Relaxed surfaces of GeTa4C2Sb2 (P-6m2)

Miller indices refer to the conventional cell with roughly a = 3.3 Å, c = 15.6 Å. A slab's termination, or an adsorbate's site, needn't be the most stable one. Unless it was free, the lattice is the bulk crystal's, which may come from another functional.

A (0001) slab (2 C, 1 Ge, 2 Sb and 4 Ta atoms), relaxed in r2SCAN:
9
Lattice="3.2591 0 0 -1.6295 2.8225 0 0 0 27.9136" pbc="T T F"
Sb 0 1.882 7.446
Ta 1.63 0.941 9.74
C 0 0 10.862
Ta 0 1.882 12.025
Ge 1.63 0.941 13.957
Ta 0 1.882 15.888
C 0 0 17.051
Ta 1.63 0.941 18.174
Sb 0 1.882 20.467

A (0001) slab with O added as an adsorbate (6 C, 3 Ge, 1 O, 6 Sb and 12 Ta atoms), relaxed in r2SCAN with the first 21 atoms held:
28
Lattice="0 5.6449 0 -4.8886 2.8225 0 0 0 27.9136" pbc="T T F"
Sb -3.259 1.882 6.196
Sb 0 1.882 6.196
Sb -1.63 4.704 6.196
Ta -1.63 0.941 8.49
Ta -3.259 3.763 8.49
Ta 0 3.763 8.49
C 0 0 9.612
C -1.63 2.822 9.612
C -3.259 5.645 9.612
Ta -3.259 1.882 10.775
Ta 0 1.882 10.775
Ta -1.63 4.704 10.775
Ge -1.63 0.941 12.707
Ge -3.259 3.763 12.707
Ge 0 3.763 12.707
Ta -3.259 1.882 14.638
Ta 0 1.882 14.638
Ta -1.63 4.704 14.638
C 0 0 15.801
C -1.63 2.822 15.801
C -3.259 5.645 15.801
Ta -1.63 0.941 16.871
Ta -3.259 3.763 16.939
Ta 0 3.763 16.939
O -1.63 0.941 18.916
Sb -3.509 2.026 19.303
Sb -1.63 4.416 19.303
Sb -4.639 4.848 19.303
